Relaxed structures from a DFT study of Ge on Ga's site at the threading screw (c-type) dislocation in GaN (P63mc)

They can include metastable forms and reference structures, such as a clean host or a free molecule. Learned potentials proposed many of the starting structures, and made any amorphous part.

The defect in the dipole's cell (Ga335GeN336, charge +1), relaxed in r2SCAN:
672
Lattice="17.5781 -19.2567 2.5678 20.6375 19.2567 -2.5087 0 0 10.3674" pbc="T T T"
N 15.379 13.301 -1.388
N 16.966 10.536 -1.338
N 23.313 10.561 -1.304
N 24.895 13.328 -1.294
N 20.138 10.553 -1.243
N 18.544 13.314 -1.188
N 21.721 13.324 -1.162
N 23.29 16.093 -0.993
Ga 13.75 8.696 -0.916
Ga 26.521 8.73 -0.887
N 20.113 16.084 -0.948
Ga 15.347 11.45 -0.798
Ga 15.343 5.949 -0.659
Ga 24.922 5.987 -0.673
Ga 16.941 8.702 -0.683
Ga 23.329 8.728 -0.667
Ga 24.925 11.477 -0.734
Ga 20.134 8.718 -0.598
Ga 18.536 11.459 -0.618
Ga 21.731 11.47 -0.598
Ga 16.936 14.207 -0.57
Ga 18.539 5.964 -0.509
Ga 21.729 5.981 -0.51
Ga 20.128 14.212 -0.46
Ga 23.321 14.222 -0.512
N 4.248 3.241 -0.254
Ga 16.951 3.213 -0.328
Ga 20.139 3.226 -0.276
Ga 23.315 3.251 -0.338
Ga 18.519 16.956 -0.24
Ga 21.705 16.965 -0.227
Ga 12.197 0.461 0.017
Ga 15.384 0.466 -0.01
Ga 18.568 0.471 0.004
Ga 21.74 0.485 0.015
Ga 24.878 0.534 -0.005
N 32.809 3.211 0.003
N 7.495 3.231 0.055
N 9.263 0.388 0.231
Ga 2.633 2.289 0.228
Ga 5.828 2.287 0.349
Ga 23.378 -2.262 0.391
Ga 34.463 2.26 0.384
N 28.253 -3.166 0.499
Ga 13.824 -2.284 0.478
N 9.052 5.951 0.5
N 31.228 5.961 0.473
N 29.58 3.211 0.646
Ga 26.564 -2.278 0.658
Ga 31.263 2.266 0.668
N 10.62 8.706 0.696
N 29.655 8.728 0.734
Ga 24.977 -5.022 0.791
N 8.946 -3.147 0.772
N 10.739 3.214 0.805
N 7.429 -5.927 0.916
Ga 12.242 -5.023 0.904
Ga 10.632 -2.244 0.934
Ga 9.051 2.385 0.869
Ga 7.394 5.031 0.87
Ga 32.875 5.023 0.85
N 28.064 5.962 0.934
N 12.222 5.945 0.97
N 13.792 8.698 1.039
Ga 10.649 -7.77 1.138
Ga 26.567 -7.786 1.084
Ga 8.985 7.778 1.149
N 26.486 8.73 1.068
Ga 28.152 -5.012 1.199
N 31.379 -3.168 1.157
N 15.39 11.443 1.155
N 24.899 11.495 1.222
N 5.812 -3.164 1.312
Ga 29.715 5.03 1.315
N 15.372 5.921 1.298
N 24.904 5.954 1.282
N 16.964 8.688 1.271
N 23.314 8.72 1.287
N 18.552 11.466 1.335
Ga 29.739 -7.795 1.449
Ga 9.062 -4.984 1.359
N 13.8 3.137 1.436
N 26.492 3.176 1.352
Ga 10.582 5.023 1.389
N 18.552 5.934 1.446
N 21.73 5.948 1.444
N 20.138 8.707 1.356
N 21.725 11.48 1.355
N 16.974 14.227 1.383
N 23.308 14.253 1.443
Ga 7.477 -7.77 1.496
N 34.516 -3.169 1.52
Ga 12.163 7.785 1.536
Ga 28.115 7.807 1.546
N 20.136 14.237 1.493
Ga 29.738 -2.229 1.555
N 16.972 3.166 1.629
N 23.333 3.184 1.619
Ga 13.757 10.534 1.649
Ga 31.33 -5.042 1.692
N 7.161 -0.371 1.659
N 28.262 0.372 1.669
N 20.153 3.179 1.68
Ga 26.523 10.568 1.714
N 18.545 16.994 1.714
N 21.711 17.003 1.728
Ga 5.875 -5.03 1.781
N 4.162 -0.39 1.802
Ga 28.13 2.322 1.847
Ga 26.528 5.065 1.825
Ga 15.346 7.781 1.839
Ga 24.93 7.814 1.849
Ga 15.371 13.255 1.844
Ga 7.395 -2.252 1.885
N 1.021 -0.409 1.851
N 32.874 -0.377 1.869
N 36.064 -0.411 1.921
N 15.414 0.394 1.946
Ga 13.75 5.027 1.866
Ga 16.951 10.526 1.892
Ga 23.333 10.561 1.925
Ga 24.928 13.319 1.934
N 29.541 -0.283 1.999
N 12.25 0.29 1.972
N 18.589 0.419 1.96
N 21.775 0.426 1.972
N 24.977 0.418 1.955
Ga 18.543 7.791 1.997
Ga 21.737 7.807 2.001
Ga 20.14 10.548 1.987
Ga 18.543 13.287 2.041
Ga 12.229 2.219 2.051
Ga 16.948 5.041 2.096
Ga 23.334 5.064 2.088
Ga 21.734 13.303 2.067
N 18.609 -16.023 2.248
Ga 4.248 -2.279 2.184
Ga 32.907 -2.297 2.158
N 2.619 2.352 2.184
Ga 20.142 5.053 2.163
Ga 23.322 16.058 2.234
N 15.395 -16.031 2.303
N 17.016 -2.337 2.276
N 20.209 -2.325 2.262
N 23.413 -2.32 2.349
Ga 8.804 0.343 2.305
Ga 15.379 2.287 2.315
Ga 24.933 2.322 2.294
N 34.443 2.341 2.343
N 5.805 2.381 2.299
Ga 20.129 16.041 2.28
N 13.836 -2.362 2.43
Ga 18.56 2.3 2.396
Ga 21.746 2.311 2.399
N 17 -13.29 2.5
N 20.212 -13.284 2.507
N 18.613 -5.071 2.483
N 21.813 -5.061 2.536
N 18.608 -10.549 2.603
N 17.01 -7.814 2.627
N 20.213 -7.806 2.615
N 15.418 -5.081 2.581
N 26.644 -2.335 2.618
Ga 2.602 0.463 2.586
Ga 5.716 0.475 2.58
N 31.234 2.419 2.645
N 13.789 -13.293 2.652
N 23.426 -13.288 2.688
N 15.402 -10.554 2.681
N 21.816 -10.545 2.682
N 25.011 -5.047 2.745
Ga 13.844 -0.46 2.749
Ga 17.003 -0.454 2.698
Ga 20.177 -0.445 2.703
Ga 23.358 -0.432 2.735
Ga 34.488 0.442 2.689
Ga 31.38 0.542 2.692
Ga 37.658 0.453 2.665
Ga 17.017 -16.974 2.799
N 13.811 -7.818 2.791
N 23.415 -7.798 2.756
Ga 26.536 -0.434 2.774
N 8.965 2.27 2.825
N 7.423 5.061 2.823
N 32.847 5.076 2.806
N 12.198 -10.541 2.907
N 25.017 -10.548 2.916
N 12.231 -5.092 2.856
N 10.678 -2.422 2.894
N 26.603 -7.795 3.04
Ga 18.612 -3.202 2.977
Ga 21.796 -3.191 3.017
Ga 4.203 3.213 2.972
Ga 15.419 -14.227 3.123
Ga 18.608 -14.221 3.056
Ga 21.794 -14.22 3.144
N 10.608 -7.773 3.095
Ga 15.441 -3.211 3.064
Ga 10.716 -0.536 3.103
N 9.032 7.769 3.107
Ga 17.016 -11.471 3.234
Ga 20.202 -11.466 3.237
Ga 17.025 -5.962 3.201
Ga 20.206 -5.953 3.182
N 28.202 -5.057 3.156
Ga 24.988 -3.173 3.202
Ga 32.883 3.201 3.226
Ga 15.429 -8.721 3.338
Ga 18.613 -8.713 3.254
Ga 21.796 -8.708 3.322
Ga 23.387 -5.944 3.314
N 9.009 -4.992 3.32
Ga 7.378 3.18 3.268
N 29.633 5.027 3.276
Ga 13.828 -11.469 3.385
Ga 23.384 -11.468 3.4
N 29.785 -7.797 3.406
Ga 13.851 -5.975 3.38
Ga 12.3 -3.241 3.36
N 10.627 4.972 3.35
Ga 24.974 -8.712 3.539
N 7.433 -7.756 3.453
N 29.927 -2.472 3.491
N 12.204 7.754 3.494
N 28.068 7.793 3.502
Ga 12.238 -8.705 3.567
Ga 26.556 -5.954 3.613
N 31.413 -5.082 3.641
N 13.79 10.53 3.604
Ga 10.651 -11.465 3.679
Ga 10.654 -5.934 3.722
N 5.843 -4.981 3.739
Ga 28.196 -3.238 3.73
Ga 8.979 5.925 3.724
Ga 31.292 5.946 3.701
N 26.487 10.563 3.67
N 7.428 -2.172 3.844
N 27.961 2.242 3.793
N 13.796 4.986 3.824
N 26.466 5.038 3.779
N 15.377 7.765 3.794
N 24.897 7.8 3.804
N 16.965 10.537 3.846
N 15.377 13.304 3.796
Ga 9.063 -8.693 3.899
Ga 28.15 -8.716 3.872
Ga 29.634 3.211 3.882
N 18.553 7.78 3.95
Ga 10.572 8.697 3.923
N 20.138 10.553 3.94
N 23.313 10.562 3.88
N 24.894 13.328 3.89
Ga 29.751 -5.974 4.041
Ga 9.078 -3.165 3.976
N 12.242 2.177 3.996
Ga 10.565 3.137 3.997
N 23.307 5.041 4.04
N 21.725 7.796 3.954
Ga 29.703 8.721 3.961
N 18.544 13.315 3.995
N 21.72 13.324 4.022
Ga 7.477 -5.929 4.143
N 32.983 -2.268 4.106
N 4.253 -2.232 4.14
Ga 29.731 -0.695 4.122
N 16.967 5.012 4.051
N 20.14 5.028 4.116
N 24.877 2.287 4.244
Ga 12.153 5.93 4.197
Ga 28.108 5.976 4.162
N 20.113 16.085 4.236
N 23.29 16.093 4.191
N 15.383 2.247 4.269
Ga 13.749 8.697 4.267
Ga 26.521 8.731 4.296
Ga 31.392 -3.306 4.408
N 18.559 2.265 4.35
N 21.729 2.276 4.352
Ga 15.346 11.451 4.385
Ga 5.895 -3.175 4.537
N 2.643 0.502 4.539
N 5.847 0.536 4.513
Ga 15.343 5.949 4.524
Ga 24.921 5.989 4.511
Ga 16.94 8.703 4.5
Ga 23.328 8.729 4.517
Ga 24.925 11.477 4.45
N 31.304 0.401 4.645
N 34.492 0.481 4.642
N 37.67 0.492 4.619
Ga 26.51 3.254 4.575
Ga 20.134 8.719 4.586
Ga 18.535 11.46 4.565
Ga 21.731 11.471 4.586
Ga 16.934 14.208 4.613
Ga 34.526 -3.232 4.747
N 13.776 -0.509 4.705
N 16.977 -0.491 4.652
N 20.158 -0.482 4.657
N 23.313 -0.475 4.686
N 26.396 -0.47 4.727
Ga 13.742 3.199 4.658
Ga 18.539 5.964 4.675
Ga 21.729 5.981 4.673
Ga 20.127 14.213 4.723
Ga 23.321 14.222 4.672
N 17.004 -16.917 4.756
Ga 23.319 3.25 4.844
N 18.6 -3.227 4.932
Ga 7.505 -0.403 4.898
Ga 28.009 0.509 4.918
N 4.248 3.242 4.93
Ga 16.951 3.213 4.856
Ga 20.139 3.227 4.907
Ga 18.518 16.956 4.944
N 18.604 -14.174 5.011
N 15.393 -3.233 5.02
N 21.806 -3.221 4.974
Ga 4.257 -0.448 5.036
Ga 21.704 16.965 4.957
N 15.403 -14.182 5.078
N 21.802 -14.165 5.097
N 20.213 -5.963 5.136
Ga 1.057 -0.461 5.08
Ga 32.898 -0.509 5.079
Ga 36.088 -0.476 5.146
N 10.464 -0.406 5.084
N 17.005 -11.443 5.188
N 20.209 -11.437 5.19
N 18.61 -8.703 5.207
N 17.006 -5.968 5.155
N 25.015 -3.215 5.16
Ga 12.196 0.461 5.201
Ga 15.382 0.467 5.173
Ga 18.564 0.471 5.188
Ga 21.73 0.486 5.2
Ga 24.866 0.524 5.181
N 7.495 3.231 5.239
N 32.809 3.209 5.188
N 13.803 -11.445 5.34
N 15.404 -8.706 5.293
N 21.816 -8.702 5.276
N 13.795 -5.964 5.336
N 23.421 -5.961 5.271
N 12.166 -3.207 5.324
N 23.412 -11.447 5.355
N 9.263 0.388 5.415
Ga 2.634 2.289 5.412
Ga 15.42 -16.059 5.53
Ga 18.603 -16.049 5.476
N 12.198 -8.704 5.523
N 25.017 -8.714 5.496
Ga 17.005 -2.284 5.505
Ga 20.19 -2.279 5.49
Ga 5.828 2.287 5.533
N 10.606 -11.467 5.636
N 26.62 -5.953 5.572
Ga 23.374 -2.263 5.572
Ga 34.463 2.259 5.567
Ga 17.013 -13.302 5.729
Ga 20.195 -13.295 5.736
N 10.589 -5.936 5.682
Ga 18.609 -5.036 5.713
N 28.247 -3.166 5.688
Ga 13.823 -2.284 5.662
N 9.052 5.951 5.684
N 31.228 5.96 5.659
Ga 18.608 -10.544 5.833
N 28.198 -8.725 5.829
Ga 20.203 -7.788 5.845
Ga 15.424 -5.039 5.811
Ga 21.795 -5.03 5.765
Ga 26.555 -2.248 5.811
Ga 31.26 2.248 5.829
N 29.58 3.202 5.831
Ga 13.835 -13.3 5.878
Ga 23.378 -13.302 5.915
Ga 15.424 -10.547 5.911
Ga 21.793 -10.543 5.911
N 9.019 -8.701 5.855
Ga 17.018 -7.792 5.858
N 10.62 8.706 5.879
N 29.656 8.728 5.918
Ga 13.832 -7.791 6.022
Ga 23.389 -7.788 5.985
N 29.79 -5.952 5.998
Ga 24.975 -5.022 5.975
N 8.946 -3.146 5.955
N 10.739 3.214 5.988
Ga 32.874 5.02 6.034
Ga 24.979 -10.554 6.143
Ga 12.239 -10.545 6.134
N 7.429 -5.926 6.099
Ga 12.242 -5.023 6.088
Ga 10.632 -2.243 6.118
Ga 9.051 2.385 6.053
Ga 7.394 5.031 6.053
N 28.067 5.961 6.117
N 12.222 5.945 6.154
N 13.792 8.698 6.223
Ga 10.65 -7.77 6.322
Ga 26.566 -7.786 6.267
N 31.368 -3.16 6.344
Ga 8.985 7.778 6.332
N 26.487 8.729 6.252
N 15.389 11.443 6.339
Ga 28.149 -5.008 6.379
N 24.899 11.495 6.405
Ga 9.062 -4.984 6.543
N 5.812 -3.164 6.495
N 26.513 3.166 6.543
Ga 29.714 5.022 6.496
N 15.372 5.921 6.481
N 24.908 5.951 6.467
N 16.964 8.689 6.454
N 20.138 8.707 6.54
N 23.315 8.719 6.471
N 18.552 11.466 6.519
N 21.725 11.48 6.539
Ga 29.738 -7.794 6.633
N 13.8 3.137 6.62
Ga 10.582 5.023 6.572
N 18.552 5.934 6.63
N 21.731 5.948 6.628
N 16.973 14.228 6.567
N 23.307 14.253 6.627
Ga 7.477 -7.769 6.679
N 34.515 -3.168 6.705
Ga 29.727 -2.212 6.734
Ga 12.163 7.785 6.72
Ga 28.116 7.805 6.729
N 20.136 14.238 6.677
N 7.161 -0.371 6.843
N 16.972 3.166 6.813
N 23.334 3.186 6.801
Ga 13.757 10.534 6.832
Ga 31.326 -5.039 6.872
N 28.246 0.366 6.908
N 20.154 3.18 6.863
Ga 26.523 10.567 6.898
N 18.543 16.995 6.897
N 21.71 17.003 6.911
Ga 5.875 -5.03 6.965
N 1.022 -0.409 7.035
N 4.162 -0.39 6.986
Ga 28.146 2.294 7.019
Ga 26.534 5.059 7.003
Ga 15.346 7.781 7.023
Ga 24.931 7.812 7.032
Ga 15.37 13.254 7.027
Ga 7.395 -2.252 7.069
N 32.882 -0.375 7.051
N 36.067 -0.411 7.105
N 15.413 0.394 7.13
N 18.588 0.419 7.144
N 24.966 0.423 7.143
Ga 13.75 5.027 7.05
Ga 16.951 10.526 7.076
Ga 23.334 10.56 7.109
Ga 24.928 13.319 7.117
N 29.53 -0.287 7.249
N 12.25 0.29 7.156
N 21.773 0.427 7.158
Ga 12.229 2.219 7.235
Ga 18.543 7.791 7.18
Ga 21.737 7.807 7.185
Ga 20.14 10.548 7.171
Ga 18.543 13.287 7.225
Ga 32.904 -2.296 7.34
Ga 16.948 5.041 7.28
Ga 20.143 5.053 7.347
Ga 23.335 5.065 7.271
Ga 21.734 13.303 7.251
N 18.609 -16.023 7.431
Ga 4.248 -2.279 7.368
N 20.208 -2.325 7.446
N 2.619 2.352 7.368
Ga 23.322 16.058 7.418
N 15.395 -16.031 7.487
N 17.016 -2.337 7.46
N 23.41 -2.318 7.531
Ga 8.804 0.343 7.489
Ga 15.379 2.287 7.499
Ga 24.934 2.324 7.472
N 34.442 2.341 7.528
N 5.805 2.381 7.482
Ga 20.128 16.042 7.463
N 13.835 -2.362 7.614
Ga 18.56 2.301 7.58
Ga 21.747 2.312 7.582
N 17 -13.29 7.683
N 20.212 -13.284 7.691
N 18.613 -5.071 7.667
N 21.812 -5.061 7.719
N 13.788 -13.294 7.836
N 18.608 -10.549 7.787
N 17.01 -7.814 7.811
N 20.213 -7.806 7.799
N 15.418 -5.082 7.765
N 26.638 -2.32 7.797
Ga 2.602 0.463 7.77
Ga 5.717 0.475 7.764
Ga 37.659 0.453 7.849
N 31.231 2.423 7.824
N 23.426 -13.288 7.872
N 15.401 -10.555 7.865
N 21.816 -10.544 7.866
N 23.415 -7.797 7.94
N 25.01 -5.043 7.931
Ga 13.844 -0.46 7.933
Ga 17.002 -0.454 7.882
Ga 20.177 -0.445 7.887
Ga 23.359 -0.431 7.916
Ga 26.561 -0.412 7.894
Ga 34.492 0.442 7.873
Ga 31.394 0.551 7.863
Ga 17.018 -16.974 7.983
N 13.811 -7.818 7.975
N 12.231 -5.092 8.04
N 8.965 2.27 8.009
N 7.423 5.061 8.007
N 32.846 5.076 7.99
N 12.198 -10.542 8.091
N 25.017 -10.548 8.099
N 10.678 -2.422 8.078
Ga 18.608 -14.221 8.24
N 26.602 -7.795 8.224
Ga 15.441 -3.211 8.247
Ga 18.612 -3.202 8.16
Ga 21.796 -3.19 8.2
Ga 4.203 3.213 8.156
Ga 15.419 -14.228 8.307
Ga 21.794 -14.22 8.327
N 10.608 -7.774 8.279
N 28.199 -5.057 8.338
Ga 10.715 -0.536 8.287
N 9.032 7.769 8.29
Ga 17.016 -11.472 8.418
Ga 20.202 -11.466 8.421
Ga 18.613 -8.713 8.438
Ga 17.025 -5.962 8.385
Ga 20.206 -5.953 8.365
Ga 24.991 -3.165 8.376
Ga 32.882 3.202 8.409
Ga 15.429 -8.721 8.522
Ga 21.796 -8.707 8.506
Ga 23.387 -5.942 8.497
N 9.009 -4.993 8.503
Ga 12.3 -3.241 8.544
Ga 7.378 3.18 8.451
N 10.627 4.972 8.534
N 29.625 5.016 8.458
Ga 13.828 -11.47 8.568
Ga 23.384 -11.468 8.584
N 7.433 -7.756 8.637
N 29.785 -7.796 8.59
Ga 13.851 -5.975 8.564
Ga 24.974 -8.712 8.723
N 29.916 -2.478 8.692
N 12.204 7.754 8.678
N 28.068 7.789 8.686
Ga 12.238 -8.705 8.75
Ga 26.554 -5.954 8.796
N 31.412 -5.084 8.821
N 13.791 10.53 8.788
Ga 10.651 -11.467 8.863
Ga 10.654 -5.934 8.906
N 5.843 -4.981 8.923
Ga 28.179 -3.239 8.904
Ga 8.979 5.925 8.908
Ga 31.29 5.942 8.883
N 26.488 10.562 8.853
N 7.427 -2.172 9.027
N 27.949 2.198 9.033
N 13.797 4.986 9.008
N 26.469 5.027 8.96
N 15.377 7.764 8.978
N 24.899 7.797 8.987
Ga 9.063 -8.694 9.082
Ga 28.149 -8.716 9.055
Ga 29.646 3.204 9.07
N 18.554 7.78 9.133
N 21.726 7.795 9.138
Ga 10.572 8.697 9.107
Ga 29.702 8.72 9.145
Ga 29.749 -5.973 9.224
Ga 9.078 -3.165 9.16
N 12.242 2.176 9.179
Ga 10.565 3.137 9.181
N 16.968 5.012 9.234
N 23.307 5.04 9.224
Ga 7.477 -5.93 9.327
N 32.979 -2.265 9.288
N 4.253 -2.232 9.324
Ga 29.782 -0.7 9.288
N 20.141 5.027 9.3
Ga 28.106 5.973 9.348
N 24.87 2.287 9.423
Ga 12.153 5.93 9.381
N 15.384 2.246 9.453
N 18.56 2.265 9.534
N 21.729 2.275 9.535
Ga 31.395 -3.314 9.593
Ga 5.895 -3.175 9.72
N 2.642 0.502 9.723
N 5.847 0.536 9.697
N 16.98 -0.491 9.836
N 20.166 -0.481 9.841
N 31.3 0.407 9.824
N 34.486 0.481 9.827
N 37.668 0.492 9.803
Ga 13.742 3.199 9.842
Ga 26.489 3.258 9.771
N 17.004 -16.917 9.94
Ga 34.524 -3.23 9.93
N 13.777 -0.509 9.889
N 23.335 -0.475 9.87
N 26.455 -0.421 9.889
N 18.602 -3.226 10.116
Ga 7.505 -0.403 10.082
Ge 28.033 0.498 10.093
N 18.604 -14.174 10.195
N 15.393 -3.233 10.204
N 21.81 -3.219 10.157
Ga 4.257 -0.448 10.22
N 15.403 -14.181 10.262
N 21.802 -14.165 10.281
N 17.006 -5.967 10.339
N 20.214 -5.962 10.32
N 25.025 -3.203 10.34
Ga 1.056 -0.461 10.264
Ga 32.894 -0.508 10.268
Ga 36.086 -0.476 10.331
N 10.464 -0.406 10.268
N 17.005 -11.443 10.371
N 20.209 -11.436 10.374
N 18.611 -8.703 10.391
N 13.803 -11.445 10.523
N 23.412 -11.446 10.538
N 15.404 -8.706 10.476
N 21.817 -8.701 10.46
N 13.795 -5.965 10.52
N 23.423 -5.957 10.454
N 12.166 -3.207 10.507
Ga 15.42 -16.059 10.713
Ga 18.604 -16.049 10.659
N 12.197 -8.706 10.707
N 25.018 -8.713 10.68
Ga 17.006 -2.284 10.689
Ga 20.192 -2.279 10.674
N 10.604 -11.471 10.82
N 26.622 -5.951 10.756
Ga 17.013 -13.302 10.912
Ga 20.195 -13.295 10.92
N 10.589 -5.937 10.866
Ga 18.609 -5.035 10.897
Ga 21.796 -5.029 10.949
Ga 18.608 -10.544 11.017
N 9.019 -8.703 11.039
N 28.198 -8.725 11.013
Ga 17.018 -7.792 11.041
Ga 20.204 -7.787 11.029
Ga 15.424 -5.039 10.995
Ga 13.834 -13.3 11.062
Ga 23.378 -13.301 11.098
Ga 15.424 -10.547 11.094
Ga 21.794 -10.542 11.095
Ga 13.831 -7.792 11.205
Ga 23.39 -7.786 11.169
N 29.792 -5.952 11.181
Ga 24.979 -10.554 11.327
Ga 12.237 -10.546 11.318
